Relaxed point defects in Ge19Sn3Si4 (P1)

Each is one defect in a periodic cell, named by the atoms that it adds and removes. Nearby atoms may have rearranged, and its site needn't be the most stable one. Unless it was free, the lattice is the bulk crystal's, which may come from another functional.

One interstitial Si atom (Ge76Si17Sn12, charge -4), loosely relaxed in r2SCAN+rVV10:
105
Lattice="-11.3097 -0.0379 -0.0004 5.6218 0.0393 11.232 0.0655 19.4959 0.0355" pbc="T T T"
Ge -9.819 4.143 0.072
Ge -4.084 4.231 0.065
Sn -6.683 18.344 0.406
Sn -0.917 18.395 0.386
Ge -5.588 2.79 1.37
Ge -8.431 5.651 1.396
Ge -5.602 8.337 1.397
Ge 0.063 8.348 1.386
Ge -8.432 11.175 1.394
Ge -2.779 11.185 1.387
Ge -5.602 14.083 1.395
Ge 0.041 14.091 1.39
Ge -8.512 16.751 1.436
Ge -2.749 16.786 1.351
Ge 0.229 2.563 1.495
Ge -2.716 5.668 1.467
Si -8.955 1.289 1.772
Sn -4.628 18.241 2.387
Sn 1.09 18.544 2.434
Ge -1.367 4.05 2.812
Ge -7.092 4.152 2.779
Si -9.872 6.943 2.818
Si -4.207 6.984 2.809
Ge -7.034 9.752 2.801
Ge -1.381 9.758 2.796
Ge -4.22 12.596 2.774
Ge 1.422 12.611 2.78
Si -7.097 15.367 2.833
Si -1.4 15.421 2.832
Sn -4.595 1.342 3.331
Ge -8.537 2.439 3.944
Sn 0.09 1.294 4.219
Ge 0.061 5.542 4.193
Ge -5.607 5.573 4.19
Ge -8.44 8.306 4.199
Ge -2.778 8.316 4.206
Ge -5.616 11.176 4.201
Ge 0.033 11.181 4.198
Ge -8.464 13.945 4.2
Ge -2.785 13.976 4.173
Ge -5.647 16.701 4.211
Ge 0.04 16.819 4.185
Ge -2.566 2.549 4.461
Ge -6.648 1.374 5.123
Ge 1.52 4.055 5.548
Si 1.48 15.429 5.546
Ge -4.118 4.179 5.602
Si -1.343 6.946 5.589
Si -7.008 6.967 5.592
Ge -4.184 9.765 5.601
Ge 1.46 9.776 5.602
Ge -7.015 12.6 5.624
Ge -1.345 12.632 5.613
Si -4.157 15.376 5.554
Sn -6.615 18.355 5.993
Sn -0.966 18.52 5.968
Ge -2.249 1.365 6.687
Ge -0.057 2.621 6.901
Ge -5.688 2.792 6.919
Ge 2.803 5.695 6.944
Ge -2.704 16.75 6.917
Ge -2.789 5.654 7.03
Ge -5.616 8.339 6.996
Ge 0.022 8.355 7.003
Ge -2.793 11.212 6.996
Ge 2.859 11.211 7.002
Ge -5.63 14.089 7.011
Ge 0.04 14.115 7.013
Ge 2.864 16.8 6.986
Sn -4.576 18.212 7.99
Sn 1.007 18.271 8.022
Ge -7.103 4.234 8.326
Ge -1.354 4.182 8.357
Si -4.22 6.989 8.418
Si 1.428 7.005 8.418
Ge -7.055 9.745 8.413
Ge -1.398 9.786 8.407
Ge -4.247 12.599 8.389
Ge 1.414 12.622 8.389
Si -1.452 15.387 8.462
Si 4.215 15.437 8.454
Sn -4.687 1.34 8.886
Sn 1.031 1.384 8.92
Ge -5.613 5.568 9.796
Ge 0.051 5.604 9.83
Ge -2.797 8.344 9.813
Ge 2.86 8.331 9.813
Ge -5.639 11.172 9.81
Ge 0.028 11.193 9.815
Ge -2.821 13.962 9.811
Ge 2.836 14.005 9.804
Ge -5.646 16.731 9.833
Ge -0.039 16.754 9.846
Ge -2.725 2.75 9.882
Ge 2.961 2.833 9.885
Ge -0.908 1.411 10.822
Ge 4.74 1.473 10.856
Si -1.365 7.003 11.219
Si 4.293 7 11.209
Ge -4.201 9.78 11.217
Ge 1.459 9.781 11.211
Ge -1.367 12.625 11.237
Ge 4.281 12.647 11.231
Si -4.176 15.389 11.179
Si 1.473 15.438 11.169

One interstitial Si atom (Ge76Si17Sn12, charge -1, atomic moments summing to 0.6 μB), loosely relaxed in r2SCAN+rVV10:
105
Lattice="-11.3097 -0.0379 -0.0004 5.6218 0.0393 11.232 0.0655 19.4959 0.0355" pbc="T T T"
Si -6.99 6.923 0.022
Si -1.33 6.925 0.03
Ge -9.842 9.703 0.045
Ge -4.18 9.741 0.018
Ge -7.039 12.543 0.023
Ge -1.354 12.581 0.043
Ge -9.786 4.09 0.122
Ge -4.105 4.172 0.119
Si -9.81 15.403 0.084
Sn -6.755 18.27 0.557
Ge -2.899 16.603 1.178
Ge -5.598 2.724 1.427
Ge -8.442 5.625 1.449
Ge -5.607 8.311 1.43
Ge 0.045 8.314 1.443
Ge -8.456 11.144 1.438
Ge -2.774 11.151 1.431
Ge -5.642 13.963 1.428
Ge 0.032 14.079 1.434
Sn 0.574 18.692 1.4
Ge 0.073 2.665 1.51
Ge -2.77 5.664 1.482
Ge -8.598 16.74 1.757
Sn -4.588 18.149 2.403
Si -1.485 15.459 2.718
Ge -7.064 4.14 2.79
Ge -1.413 4.136 2.803
Ge -7.035 9.726 2.829
Ge -1.381 9.735 2.845
Ge -4.207 12.553 2.821
Ge 1.429 12.606 2.836
Si -4.216 6.965 2.878
Si 1.44 6.961 2.865
Si -7.038 15.278 2.904
Sn -4.613 1.251 3.351
Ge -1 17.716 3.406
Sn 1.05 1.081 3.49
Si 1.397 17.464 4.007
Ge -5.588 5.502 4.248
Ge 0.07 5.508 4.245
Ge -8.424 8.278 4.237
Ge -5.591 11.11 4.236
Ge 0.044 11.156 4.239
Ge -2.773 14.003 4.166
Ge -8.365 2.673 4.277
Ge -2.682 2.693 4.33
Ge -2.769 8.3 4.266
Ge -8.426 13.906 4.276
Ge -5.622 16.662 4.253
Ge -6.562 1.35 5.26
Ge -0.945 1.326 5.368
Si 1.557 15.545 5.495
Si -6.978 6.943 5.634
Si -1.329 6.937 5.641
Ge 1.477 9.746 5.637
Ge -1.34 12.639 5.614
Si -4.131 15.36 5.582
Ge -4.111 4.153 5.719
Ge 1.568 4.182 5.706
Ge -4.157 9.748 5.669
Ge -6.982 12.525 5.657
Sn -6.615 18.303 6.035
Sn -0.589 18.256 6.024
Ge -2.66 16.771 6.884
Ge -5.618 2.735 7.042
Ge 0.03 2.806 7.022
Ge 0.046 8.335 7.049
Ge -2.76 11.215 7.045
Ge 2.867 11.174 7.039
Ge -5.569 13.999 7.024
Ge 0.052 14.166 6.961
Ge -2.791 5.673 7.076
Ge 2.877 5.708 7.061
Ge -5.606 8.327 7.06
Ge 2.984 16.663 7.063
Sn -4.538 18.181 7.999
Ge -7.085 4.166 8.398
Ge -1.431 4.187 8.426
Ge -1.39 9.756 8.441
Ge 1.41 12.62 8.358
Si -1.477 15.386 8.429
Si -4.23 6.962 8.493
Si 1.426 6.98 8.484
Ge 4.255 9.76 8.463
Ge -4.221 12.572 8.468
Si -6.991 15.269 8.495
Sn 1.444 18.184 8.487
Sn -4.661 1.264 8.986
Sn 0.946 1.368 8.988
Ge 0.019 11.194 9.823
Ge 2.824 13.953 9.812
Ge -2.727 2.728 9.932
Ge 2.924 2.793 9.927
Ge -5.609 5.504 9.872
Ge 0.043 5.547 9.875
Ge -2.797 8.327 9.866
Ge 2.857 8.327 9.874
Ge -5.641 11.143 9.864
Ge -2.838 14.02 9.872
Ge -5.631 16.711 9.856
Ge -0.171 16.709 9.905
Sn 3.672 18.328 10.619
Ge -0.979 1.35 10.926
Ge 4.679 1.359 10.887
Si 1.299 15.283 11.121

One interstitial Si atom (Ge76Si17Sn12, charge -3, atomic moments summing to 0.5 μB), loosely relaxed in r2SCAN+rVV10:
105
Lattice="-11.3097 -0.0379 -0.0004 5.6218 0.0393 11.232 0.0655 19.4959 0.0355" pbc="T T T"
Ge -9.814 4.155 0.066
Ge -4.087 4.209 0.065
Sn -6.651 18.323 0.387
Sn -0.927 18.395 0.368
Ge -2.749 16.789 1.347
Ge -5.602 2.787 1.374
Ge -8.43 5.658 1.396
Ge -5.589 8.334 1.389
Ge 0.063 8.35 1.387
Ge -8.426 11.17 1.395
Ge -2.776 11.183 1.384
Ge -5.601 14.082 1.394
Ge 0.047 14.098 1.391
Ge -8.489 16.747 1.408
Ge 0.209 2.578 1.471
Ge -2.715 5.639 1.468
Si -8.997 1.31 1.836
Sn -4.622 18.238 2.389
Sn 1.096 18.51 2.393
Ge -1.34 4.069 2.833
Ge -7.093 4.158 2.781
Si -9.864 6.956 2.815
Si -4.199 6.974 2.811
Ge -7.022 9.75 2.799
Ge -1.381 9.758 2.796
Ge -9.884 12.573 2.778
Ge -4.212 12.6 2.772
Si -7.093 15.372 2.829
Si -1.394 15.44 2.831
Sn -4.613 1.338 3.324
Ge -8.531 2.46 3.983
Sn 0.072 1.265 4.226
Ge -5.61 5.573 4.19
Ge 0.068 5.576 4.201
Ge -8.431 8.313 4.198
Ge -2.782 8.32 4.208
Ge -5.612 11.181 4.199
Ge 0.036 11.18 4.196
Ge -8.468 13.955 4.195
Ge -2.774 13.984 4.172
Ge -5.647 16.704 4.21
Ge 0.048 16.839 4.183
Ge -2.603 2.569 4.437
Ge -6.646 1.374 5.132
Si 1.482 15.446 5.545
Ge 1.499 4.076 5.555
Ge -4.13 4.189 5.609
Si -7.011 6.963 5.593
Si -1.347 6.961 5.595
Ge -4.19 9.764 5.6
Ge 1.464 9.777 5.601
Ge -7.017 12.604 5.621
Ge -1.344 12.629 5.611
Si -4.159 15.376 5.55
Sn -6.621 18.355 5.989
Sn -0.994 18.473 5.999
Ge -2.228 1.375 6.638
Ge -0.049 2.625 6.923
Ge -5.689 2.792 6.919
Ge 2.808 5.68 6.947
Ge -2.731 16.734 6.946
Ge -2.788 5.661 7.029
Ge -5.619 8.339 7.003
Ge 0.026 8.361 7.005
Ge -2.794 11.209 6.994
Ge 2.863 11.209 7.005
Ge -5.627 14.087 7.01
Ge 0.04 14.118 7.006
Ge 2.867 16.803 6.99
Sn -4.594 18.212 7.993
Sn 1.012 18.273 8.024
Ge -7.106 4.218 8.332
Ge -1.354 4.194 8.36
Si -4.22 6.989 8.422
Si 1.427 6.998 8.414
Ge -7.051 9.747 8.42
Ge -1.399 9.786 8.407
Ge -4.246 12.597 8.388
Ge 1.417 12.623 8.384
Si -1.45 15.378 8.464
Si 4.215 15.432 8.453
Sn -4.666 1.345 8.869
Sn 1.006 1.375 8.948
Ge -5.616 5.563 9.793
Ge 0.057 5.599 9.833
Ge -2.794 8.342 9.814
Ge 2.864 8.326 9.815
Ge -5.634 11.174 9.815
Ge 0.027 11.196 9.809
Ge -2.819 13.955 9.812
Ge 2.838 14.001 9.801
Ge -5.651 16.727 9.831
Ge -0.022 16.737 9.834
Ge -2.728 2.769 9.873
Ge 2.954 2.816 9.884
Ge -0.95 1.408 10.848
Ge 4.747 1.466 10.834
Si -1.36 7.001 11.216
Si 4.297 6.989 11.219
Ge -4.197 9.778 11.218
Ge 1.461 9.785 11.203
Ge -1.363 12.621 11.238
Ge 4.282 12.65 11.233
Si -4.175 15.39 11.17
Si 1.48 15.431 11.17

Sn in place of one Ge atom (Ge75Si16Sn13, charge -2), loosely relaxed in r2SCAN+rVV10:
104
Lattice="-11.3097 -0.0379 -0.0004 5.6218 0.0393 11.232 0.0655 19.4959 0.0355" pbc="T T T"
Si -7.008 6.912 0.02
Si -1.358 7 0.029
Ge -4.2 9.741 0.018
Ge -1.356 12.585 0.034
Ge -4.134 4.139 0.117
Ge -9.784 4.173 0.073
Sn -6.585 18.338 0.404
Sn -0.956 18.339 0.381
Ge 0.011 2.774 1.336
Ge -2.801 5.689 1.427
Ge -5.631 8.32 1.42
Ge 0.032 8.369 1.432
Ge -8.456 11.158 1.403
Ge -2.802 11.174 1.419
Ge -5.631 14.063 1.403
Ge 0.034 14.083 1.412
Ge -8.419 16.736 1.362
Ge -2.764 16.719 1.35
Ge -5.549 2.657 1.494
Ge -8.453 5.636 1.473
Sn -4.511 18.303 2.366
Sn 1.045 18.255 2.406
Ge -1.433 4.181 2.741
Ge -7.045 4.131 2.775
Si -4.246 6.964 2.849
Ge -7.069 9.733 2.819
Ge -1.414 9.759 2.84
Ge -4.255 12.578 2.796
Ge 1.402 12.585 2.797
Si -7.105 15.355 2.845
Si 1.405 6.995 2.85
Si -1.44 15.376 2.855
Sn 0.995 1.376 3.299
Sn -4.935 1.224 3.675
Ge -2.781 2.671 4.146
Ge -5.586 16.689 4.119
Ge -5.619 5.525 4.233
Ge -0.013 5.582 4.211
Ge -8.459 8.292 4.235
Ge -2.821 8.319 4.233
Ge -5.647 11.152 4.217
Ge 0.013 11.167 4.232
Ge -8.48 13.928 4.2
Ge -2.822 13.948 4.209
Ge 0.002 16.726 4.223
Ge -8.376 2.732 4.324
Ge -0.968 1.414 5.195
Ge -4.137 4.121 5.638
Ge 1.459 4.245 5.64
Si -7.025 6.938 5.626
Si -1.405 6.965 5.627
Ge -4.221 9.757 5.627
Ge 1.442 9.76 5.634
Ge -7.03 12.591 5.634
Ge -1.378 12.601 5.646
Si -4.181 15.387 5.564
Si 1.469 15.381 5.576
Sn -6.618 18.334 5.864
Sn -0.968 18.376 6.003
Sn -7.843 1.333 6.481
Ge 2.935 16.728 6.944
Ge -5.675 2.769 7.042
Ge -0.025 2.805 6.977
Ge -2.86 5.659 7.041
Ge -5.651 8.34 7.032
Ge 0.003 8.337 7.038
Ge -2.82 11.182 7.03
Ge 2.834 11.21 7.021
Ge -5.641 14.078 7.029
Ge 0.003 14.09 7.034
Ge -2.79 16.773 6.99
Ge 2.828 5.691 7.054
Sn -4.684 18.224 7.971
Sn 1.069 18.216 7.997
Ge -7.055 4.241 8.437
Ge -1.471 4.198 8.389
Ge -1.427 9.754 8.439
Ge 4.222 9.788 8.436
Ge -4.266 12.588 8.411
Ge 1.381 12.599 8.412
Si -4.262 6.987 8.461
Si 1.391 6.981 8.474
Si -1.461 15.4 8.47
Si 4.182 15.38 8.487
Sn -4.618 1.32 8.936
Sn 0.981 1.345 8.907
Ge 2.824 8.351 9.846
Ge -5.656 11.159 9.834
Ge -0.005 11.172 9.833
Ge -2.834 13.966 9.82
Ge 2.813 13.954 9.835
Ge -5.676 16.707 9.826
Ge -0.012 16.742 9.832
Ge -2.714 2.764 9.937
Ge 2.91 2.8 9.878
Ge 0.019 5.527 9.86
Ge -5.634 5.606 9.89
Ge -2.813 8.309 9.851
Ge 4.698 1.408 10.789
Ge -0.921 1.422 10.887
Ge -4.222 9.76 11.236
Ge -1.391 12.612 11.247
Si -4.194 15.391 11.182
Si 1.454 15.395 11.174

Sn in place of one Ge atom (Ge75Si16Sn13, charge -1, atomic moments summing to 0.6 μB), loosely relaxed in r2SCAN+rVV10:
104
Lattice="-11.3097 -0.0379 -0.0004 5.6218 0.0393 11.232 0.0655 19.4959 0.0355" pbc="T T T"
Si -7.009 6.925 0.014
Si -1.356 6.994 0.037
Ge -4.197 9.74 0.021
Ge -1.353 12.582 0.035
Ge -4.135 4.148 0.117
Ge -9.778 4.165 0.079
Sn -6.593 18.332 0.38
Sn -0.952 18.336 0.382
Ge -0.009 2.783 1.343
Ge -2.814 5.695 1.436
Ge -5.635 8.325 1.423
Ge 0.026 8.373 1.436
Ge -8.457 11.16 1.406
Ge -2.8 11.174 1.419
Ge -5.627 14.052 1.397
Ge 0.035 14.08 1.413
Ge -8.417 16.732 1.354
Ge -2.758 16.727 1.36
Ge -5.571 2.675 1.486
Ge -8.46 5.655 1.46
Sn 1.05 18.243 2.403
Sn -4.55 18.279 2.365
Ge -7.056 4.159 2.762
Ge -1.466 4.179 2.752
Ge -7.075 9.734 2.821
Ge -1.418 9.76 2.842
Ge -4.254 12.574 2.796
Ge 1.398 12.583 2.799
Si -7.109 15.337 2.831
Si -4.255 6.972 2.856
Si 1.395 6.995 2.85
Si -1.439 15.372 2.858
Sn 0.956 1.359 3.289
Sn -4.919 1.226 3.636
Ge -5.588 16.656 4.109
Ge -2.8 2.685 4.208
Ge -5.628 5.531 4.238
Ge -0.033 5.587 4.211
Ge -8.467 8.292 4.235
Ge -2.826 8.325 4.239
Ge -5.649 11.15 4.218
Ge 0.013 11.163 4.234
Ge -8.481 13.92 4.198
Ge -2.815 13.939 4.208
Ge 0.007 16.72 4.22
Ge -8.457 2.793 4.257
Ge -0.979 1.4 5.203
Si -7.03 6.947 5.628
Si -1.408 6.977 5.631
Ge -4.223 9.761 5.631
Ge 1.442 9.761 5.637
Ge -7.03 12.587 5.634
Ge -1.374 12.598 5.647
Si -4.174 15.373 5.564
Si 1.47 15.372 5.571
Ge -4.15 4.149 5.664
Ge 1.439 4.274 5.652
Sn -6.594 18.239 5.913
Sn -0.962 18.364 6
Sn -7.674 1.332 6.279
Ge -0.023 2.803 6.968
Ge -5.653 8.344 7.034
Ge 0.005 8.34 7.043
Ge -2.818 11.184 7.029
Ge 2.836 11.21 7.025
Ge -5.639 14.07 7.028
Ge 0.008 14.085 7.033
Ge 2.909 16.711 6.967
Ge -2.781 16.764 6.985
Ge -5.646 2.809 7.1
Ge -2.853 5.674 7.052
Ge 2.827 5.702 7.056
Sn -4.655 18.215 7.996
Sn 1.071 18.228 7.993
Ge -1.466 4.198 8.383
Ge -1.425 9.759 8.437
Ge 4.223 9.788 8.44
Ge -4.263 12.586 8.412
Ge 1.385 12.599 8.417
Ge -7.064 4.265 8.452
Si -4.263 6.995 8.466
Si 1.391 6.984 8.481
Si -1.454 15.395 8.469
Si 4.189 15.371 8.488
Sn 1.012 1.354 8.883
Sn -4.627 1.31 8.969
Ge -2.815 8.32 9.849
Ge -5.654 11.158 9.836
Ge -0.001 11.167 9.832
Ge -2.83 13.962 9.818
Ge 2.818 13.953 9.839
Ge -5.678 16.699 9.831
Ge 0.001 16.737 9.826
Ge -2.706 2.76 9.93
Ge 2.921 2.809 9.885
Ge 0.014 5.528 9.86
Ge -5.624 5.608 9.897
Ge 2.828 8.349 9.852
Ge 4.685 1.406 10.81
Ge -0.909 1.413 10.875
Ge -4.223 9.762 11.242
Ge -1.39 12.604 11.242
Si -4.194 15.384 11.181
Si 1.46 15.396 11.18

Ge in place of one Si atom (Ge77Si15Sn12, charge -2), loosely relaxed in r2SCAN+rVV10:
104
Lattice="-11.3097 -0.0379 -0.0004 5.6218 0.0393 11.232 0.0655 19.4959 0.0355" pbc="T T T"
Ge -1.368 12.58 0.026
Ge -9.779 4.161 0.086
Ge -4.121 4.181 0.074
Sn -1.072 18.349 0.305
Sn -6.693 18.315 0.417
Ge -5.614 2.753 1.401
Ge 0.029 2.762 1.399
Ge -8.449 5.668 1.441
Ge -2.797 5.691 1.434
Ge -5.627 8.336 1.417
Ge 0.038 8.358 1.425
Ge -8.463 11.173 1.417
Ge -2.803 11.167 1.422
Ge -5.578 14.056 1.354
Ge 0.011 14.072 1.419
Ge -8.498 16.718 1.426
Ge -2.835 16.734 1.355
Sn -4.688 18.181 2.427
Sn 0.847 18.204 2.357
Ge -7.086 4.16 2.771
Ge -1.434 4.184 2.762
Si -4.242 6.976 2.847
Ge -7.074 9.739 2.818
Ge -1.399 9.766 2.835
Ge -4.264 12.558 2.791
Ge 1.391 12.593 2.816
Si -7.057 15.327 2.805
Si -1.498 15.357 2.833
Si 1.416 6.991 2.851
Sn -4.643 1.286 3.331
Sn 1.005 1.281 3.325
Ge -5.614 5.525 4.225
Ge 0.042 5.535 4.223
Ge -8.46 8.304 4.23
Ge -2.797 8.317 4.231
Ge -5.653 11.144 4.223
Ge -8.448 13.918 4.173
Ge -2.83 13.914 4.207
Ge -8.366 2.699 4.284
Ge -2.714 2.743 4.285
Ge -0.006 11.191 4.257
Ge -5.723 16.702 4.283
Ge -0.089 16.656 4.255
Ge 2.293 16.289 4.714
Ge -0.933 1.378 5.243
Ge -6.57 1.354 5.252
Si -7.012 6.958 5.61
Si -1.353 6.965 5.616
Ge -4.195 9.767 5.626
Ge 1.451 9.784 5.63
Ge -7.047 12.58 5.637
Si -4.176 15.371 5.557
Ge -4.13 4.187 5.694
Ge 1.525 4.191 5.689
Ge -1.322 12.689 5.705
Sn -1.008 18.327 6.017
Sn -6.631 18.354 6.145
Ge 0.174 14.337 6.884
Ge -5.625 2.763 7.014
Ge 0.014 2.776 7.013
Ge -2.81 5.701 7.05
Ge 2.846 5.718 7.038
Ge -5.641 8.356 7.026
Ge 0.018 8.363 7.028
Ge -2.795 11.214 7.011
Ge -5.627 14.055 7.008
Ge -2.792 16.704 7.036
Ge 2.81 11.232 7.051
Ge 2.839 16.741 7.068
Sn -4.59 18.211 8.083
Sn 0.965 18.195 8.055
Ge -7.099 4.187 8.371
Ge -1.443 4.204 8.382
Ge -1.426 9.77 8.428
Ge 4.215 9.791 8.431
Ge -4.276 12.566 8.418
Ge 1.308 12.661 8.361
Si -4.26 6.989 8.457
Si 1.401 7.002 8.457
Si -1.453 15.293 8.467
Si 4.219 15.36 8.473
Sn -4.653 1.319 8.971
Sn 0.972 1.313 8.96
Ge -5.631 5.543 9.842
Ge 0.026 5.562 9.839
Ge -2.817 8.327 9.84
Ge 2.836 8.345 9.845
Ge -5.666 11.145 9.84
Ge 0.006 11.182 9.821
Ge -2.865 13.944 9.839
Ge 2.825 13.934 9.787
Ge -2.725 2.776 9.914
Ge 2.907 2.793 9.88
Ge -5.685 16.676 9.851
Ge -0.107 16.697 9.875
Ge 4.681 1.434 10.84
Ge -0.956 1.399 10.87
Si 1.471 15.387 11.126
Si -1.377 6.981 11.233
Si 4.281 7.007 11.238
Ge -4.215 9.765 11.243
Ge 1.429 9.786 11.24
Ge -1.39 12.601 11.248
Si -4.21 15.361 11.207

Ge in place of one Si atom (Ge77Si15Sn12, charge -4), loosely relaxed in r2SCAN+rVV10:
104
Lattice="-11.3097 -0.0379 -0.0004 5.6218 0.0393 11.232 0.0655 19.4959 0.0355" pbc="T T T"
Ge -4.19 9.74 0.023
Ge -9.767 4.163 0.076
Ge -4.103 4.217 0.058
Ge -1.352 12.55 0.06
Sn -1.058 18.341 0.325
Sn -6.679 18.332 0.446
Ge -5.563 14.081 1.339
Ge -5.593 2.794 1.372
Ge 0.057 2.763 1.4
Ge -8.434 5.677 1.428
Ge -2.773 5.706 1.431
Ge -5.615 8.32 1.419
Ge 0.043 8.366 1.42
Ge -8.459 11.179 1.412
Ge -2.803 11.159 1.445
Ge 0.003 14.082 1.423
Ge -8.501 16.703 1.402
Ge -2.851 16.731 1.367
Sn 0.856 18.179 2.41
Sn -4.694 18.186 2.485
Ge -7.057 4.191 2.76
Ge -1.392 4.212 2.753
Si 1.439 7.008 2.841
Ge -7.055 9.752 2.806
Ge -1.38 9.779 2.845
Ge -4.257 12.58 2.801
Ge 1.408 12.616 2.811
Si -7.021 15.344 2.793
Si -1.497 15.362 2.843
Si -4.215 6.982 2.854
Sn -4.603 1.333 3.301
Sn 1.068 1.293 3.334
Ge -8.419 13.959 4.141
Ge -5.59 5.533 4.227
Ge 0.077 5.552 4.215
Ge -8.441 8.322 4.228
Ge -2.78 8.332 4.244
Ge -5.646 11.153 4.222
Ge -2.822 13.928 4.228
Ge -8.287 2.729 4.294
Ge -2.669 2.781 4.274
Ge 0.009 11.215 4.252
Ge -0.079 16.631 4.295
Ge -5.774 16.732 4.356
Ge 2.343 16.327 4.777
Ge -6.513 1.333 5.241
Ge -0.915 1.374 5.229
Si -7.006 6.947 5.604
Si -1.331 6.965 5.614
Ge -4.208 9.766 5.637
Ge 1.462 9.806 5.627
Ge -7.051 12.589 5.623
Si -4.186 15.384 5.563
Ge -4.11 4.194 5.693
Ge 1.549 4.193 5.674
Ge -1.312 12.68 5.715
Sn -7.097 18.343 6.101
Sn -1.002 18.323 6.065
Ge -5.608 2.767 7.005
Ge 0.039 2.776 6.993
Ge -2.787 5.7 7.043
Ge 2.856 5.719 7.03
Ge -5.642 8.339 7.023
Ge 0.035 8.369 7.018
Ge -2.794 11.196 6.999
Ge -5.626 14.047 7.003
Ge 0.123 14.334 7.011
Ge 2.808 11.251 7.051
Ge -2.844 16.729 7.064
Ge 2.234 15.996 7.189
Sn -4.818 18.207 7.904
Sn 1.082 18.177 8.016
Ge -7.063 4.206 8.359
Ge -1.417 4.2 8.372
Si 1.421 7.014 8.446
Ge -1.418 9.767 8.415
Ge 4.23 9.811 8.421
Ge -4.253 12.568 8.399
Ge 1.308 12.641 8.41
Si 4.18 15.312 8.437
Si -4.247 6.981 8.45
Si -1.488 15.365 8.533
Sn -4.638 1.279 8.949
Sn 1.023 1.311 8.939
Ge -5.616 5.548 9.839
Ge 0.042 5.577 9.821
Ge -2.81 8.332 9.831
Ge 2.852 8.362 9.841
Ge -5.646 11.159 9.831
Ge -0.002 11.162 9.83
Ge 2.852 13.901 9.823
Ge -5.732 16.688 9.798
Ge -2.717 2.779 9.897
Ge 2.929 2.831 9.868
Ge -2.872 13.956 9.854
Ge -0.084 16.759 9.876
Ge 4.693 1.448 10.837
Ge -0.934 1.416 10.862
Si 1.471 15.398 11.103
Si -1.367 6.982 11.219
Si 4.299 7.011 11.228
Ge -4.207 9.774 11.236
Ge -1.382 12.611 11.249
Si -4.254 15.38 11.182

Ge in place of one Si atom (Ge77Si15Sn12, charge -3, atomic moments summing to 0.5 μB), loosely relaxed in r2SCAN+rVV10:
104
Lattice="-11.3097 -0.0379 -0.0004 5.6218 0.0393 11.232 0.0655 19.4959 0.0355" pbc="T T T"
Ge -4.177 9.727 0.036
Ge -7.01 12.585 0.03
Ge -9.759 4.158 0.07
Ge -4.1 4.204 0.067
Ge -1.347 12.552 0.069
Sn -1.096 18.358 0.285
Sn -6.689 18.33 0.448
Ge -5.556 14.09 1.336
Ge -5.587 2.774 1.385
Ge 0.054 2.768 1.394
Ge -8.433 5.668 1.432
Ge -2.772 5.703 1.435
Ge -5.61 8.316 1.429
Ge 0.054 8.368 1.421
Ge -8.454 11.187 1.423
Ge -2.799 11.159 1.449
Ge 0.013 14.089 1.416
Ge -8.523 16.719 1.4
Ge -2.863 16.749 1.361
Sn 0.832 18.223 2.349
Sn -4.71 18.177 2.494
Ge -7.06 4.174 2.762
Ge -1.401 4.2 2.756
Si 1.439 7.002 2.844
Ge -7.05 9.75 2.81
Ge -1.378 9.772 2.848
Ge -4.252 12.587 2.796
Ge 1.406 12.621 2.812
Si -7.04 15.338 2.783
Si -1.494 15.383 2.816
Si -4.214 6.977 2.863
Sn -4.613 1.307 3.316
Sn 1.056 1.306 3.326
Ge -5.591 5.525 4.229
Ge 0.072 5.546 4.218
Ge -8.434 8.315 4.227
Ge -2.774 8.328 4.248
Ge -5.643 11.161 4.22
Ge -8.433 13.961 4.151
Ge -2.815 13.953 4.209
Ge -8.294 2.716 4.299
Ge -2.687 2.764 4.274
Ge 0.021 11.211 4.252
Ge -0.111 16.682 4.25
Ge -5.795 16.718 4.359
Ge 2.303 16.369 4.688
Ge -0.912 1.391 5.227
Ge -6.527 1.312 5.252
Si -6.989 6.96 5.608
Si -1.331 6.961 5.621
Ge -4.178 9.792 5.634
Ge 1.468 9.794 5.627
Ge -7.044 12.6 5.625
Si -4.179 15.389 5.56
Ge -4.116 4.182 5.697
Ge 1.554 4.196 5.676
Ge -1.288 12.714 5.692
Sn -7.134 18.312 6.121
Sn -0.999 18.351 6.053
Ge -5.61 2.754 7.015
Ge 0.045 2.779 7
Ge -2.788 5.692 7.048
Ge 2.866 5.724 7.034
Ge -5.619 8.36 7.024
Ge 0.038 8.367 7.025
Ge -2.766 11.232 7.019
Ge 2.825 11.239 7.046
Ge -5.614 14.051 7.003
Ge -2.842 16.756 7.047
Ge 0.133 14.244 7.127
Ge 2.162 15.928 7.107
Sn -4.816 18.215 7.911
Sn 1.128 18.177 7.968
Ge -7.066 4.198 8.361
Ge -1.414 4.198 8.378
Ge -1.413 9.766 8.426
Ge 4.24 9.806 8.431
Ge -4.25 12.583 8.415
Si 4.14 15.296 8.406
Si -4.24 6.985 8.454
Si 1.424 7.009 8.451
Ge 1.345 12.575 8.472
Si -1.486 15.404 8.531
Sn 1.017 1.304 8.943
Sn -4.631 1.278 8.957
Ge -5.614 5.547 9.838
Ge 0.046 5.571 9.83
Ge -2.803 8.327 9.839
Ge 2.857 8.355 9.843
Ge -5.64 11.16 9.841
Ge 2.858 13.899 9.842
Ge -2.861 13.972 9.849
Ge -5.771 16.685 9.775
Ge -2.707 2.764 9.897
Ge 2.928 2.822 9.87
Ge -0.014 11.141 9.874
Ge -0.062 16.8 9.861
Ge 4.696 1.452 10.832
Ge -0.93 1.402 10.869
Si 1.472 15.413 11.094
Si -1.36 6.979 11.229
Si 4.302 7.012 11.235
Ge -4.195 9.775 11.241
Si -4.266 15.392 11.16
